Relaxed structures: K2MgGeTe4

In K2MgGeTe4, every K atom was replaced by Na, Rb, Ag or Cs. Each began in the structure of K2MgGeTe4, and the atoms and the lattice relaxed within its symmetry.

K2MgGeTe4 (I-42m), relaxed in r2SCAN (our DFT code):
{"group": "I-42m", "cell": {"a": 8.66, "c": 7.179}, "sites": [["Ge", "2b", 0, 0, 0.5], ["K", "4c", 0, 0.5, 0], ["Mg", "2a", 0, 0, 0], ["Te", "8i", 0.1671, 0.1671, 0.727]]}

K2MgGeTe4 (I-42m), relaxed in TM (VASP):
{"group": "I-42m", "cell": {"a": 8.482, "c": 7.087}, "sites": [["Ge", "2b", 0, 0, 0.5], ["K", "4c", 0, 0.5, 0], ["Mg", "2a", 0, 0, 0], ["Te", "8i", 0.1712, 0.1712, 0.7281]]}

K2MgGeTe4 (I-42m), relaxed in HISS (our DFT code):
{"group": "I-42m", "cell": {"a": 8.653, "c": 7.174}, "sites": [["Ge", "2b", 0, 0, 0.5], ["K", "4c", 0, 0.5, 0], ["Mg", "2a", 0, 0, 0], ["Te", "8i", 0.1653, 0.1653, 0.7249]]}

Na2MgGeTe4 (I-42m), relaxed in PBEsol (our DFT code):
{"group": "I-42m", "cell": {"a": 8.086, "c": 6.979}, "sites": [["Ge", "2b", 0, 0, 0.5], ["Mg", "2a", 0, 0, 0], ["Na", "4c", 0, 0.5, 0], ["Te", "8i", 0.182, 0.182, 0.7267]]}

Na2MgGeTe4 (I-42m), relaxed in TM (VASP):
{"group": "I-42m", "cell": {"a": 8.068, "c": 6.992}, "sites": [["Ge", "2b", 0, 0, 0.5], ["Mg", "2a", 0, 0, 0], ["Na", "4c", 0, 0.5, 0], ["Te", "8i", 0.1812, 0.1812, 0.7266]]}

Na2MgGeTe4 (I-42m), relaxed in HISS (our DFT code):
{"group": "I-42m", "cell": {"a": 8.227, "c": 7.065}, "sites": [["Ge", "2b", 0, 0, 0.5], ["Mg", "2a", 0, 0, 0], ["Na", "4c", 0, 0.5, 0], ["Te", "8i", 0.1752, 0.1752, 0.7238]]}

Rb2MgGeTe4 (I-42m), relaxed in PBEsol (our DFT code):
{"group": "I-42m", "cell": {"a": 8.713, "c": 7.159}, "sites": [["Ge", "2b", 0, 0, 0.5], ["Mg", "2a", 0, 0, 0], ["Rb", "4c", 0, 0.5, 0], ["Te", "8i", 0.1663, 0.1663, 0.7275]]}

Rb2MgGeTe4 (I-42m), relaxed in TM (VASP):
{"group": "I-42m", "cell": {"a": 8.718, "c": 7.144}, "sites": [["Ge", "2b", 0, 0, 0.5], ["Mg", "2a", 0, 0, 0], ["Rb", "4c", 0, 0.5, 0], ["Te", "8i", 0.1656, 0.1656, 0.7281]]}

Rb2MgGeTe4 (I-42m), relaxed in HISS (our DFT code):
{"group": "I-42m", "cell": {"a": 8.884, "c": 7.231}, "sites": [["Ge", "2b", 0, 0, 0.5], ["Mg", "2a", 0, 0, 0], ["Rb", "4c", 0, 0.5, 0], ["Te", "8i", 0.1603, 0.1603, 0.725]]}

Cs2MgGeTe4 (I-42m), relaxed in PBEsol (our DFT code):
{"group": "I-42m", "cell": {"a": 8.992, "c": 7.265}, "sites": [["Cs", "4c", 0, 0.5, 0], ["Ge", "2b", 0, 0, 0.5], ["Mg", "2a", 0, 0, 0], ["Te", "8i", 0.1596, 0.1596, 0.7274]]}

Cs2MgGeTe4 (I-42m), relaxed in TM (VASP):
{"group": "I-42m", "cell": {"a": 9.032, "c": 7.277}, "sites": [["Cs", "4c", 0, 0.5, 0], ["Ge", "2b", 0, 0, 0.5], ["Mg", "2a", 0, 0, 0], ["Te", "8i", 0.1583, 0.1583, 0.7278]]}

Cs2MgGeTe4 (I-42m), relaxed in HISS (our DFT code):
{"group": "I-42m", "cell": {"a": 9.181, "c": 7.333}, "sites": [["Cs", "4c", 0, 0.5, 0], ["Ge", "2b", 0, 0, 0.5], ["Mg", "2a", 0, 0, 0], ["Te", "8i", 0.1539, 0.1539, 0.7249]]}

Ag2MgGeTe4 (I-42m), held on the lattice of K2MgGeTe4, relaxed in r2SCAN (our DFT code):
{"group": "I-42m", "cell": {"a": 8.659, "c": 7.18}, "sites": [["Ag", "4c", 0, 0.5, 0], ["Ge", "2b", 0, 0, 0.5], ["Mg", "2a", 0, 0, 0], ["Te", "8i", 0.171, 0.171, 0.7197]]}

Ag2MgGeTe4 (I-42m), held on the lattice of K2MgGeTe4, relaxed in PBEsol (our DFT code):
{"group": "I-42m", "cell": {"a": 8.479, "c": 7.095}, "sites": [["Ag", "4c", 0, 0.5, 0], ["Ge", "2b", 0, 0, 0.5], ["Mg", "2a", 0, 0, 0], ["Te", "8i", 0.1771, 0.1771, 0.7182]]}

Ag2MgGeTe4 (I-42m), held on the lattice of K2MgGeTe4, relaxed in TM (VASP):
{"group": "I-42m", "cell": {"a": 8.482, "c": 7.087}, "sites": [["Ag", "4c", 0, 0.5, 0], ["Ge", "2b", 0, 0, 0.5], ["Mg", "2a", 0, 0, 0], ["Te", "8i", 0.1759, 0.1759, 0.72]]}

Ag2MgGeTe4 (I-42m), held on the lattice of K2MgGeTe4, relaxed in HISS (our DFT code):
{"group": "I-42m", "cell": {"a": 8.653, "c": 7.175}, "sites": [["Ag", "4c", 0, 0.5, 0], ["Ge", "2b", 0, 0, 0.5], ["Mg", "2a", 0, 0, 0], ["Te", "8i", 0.169, 0.169, 0.718]]}
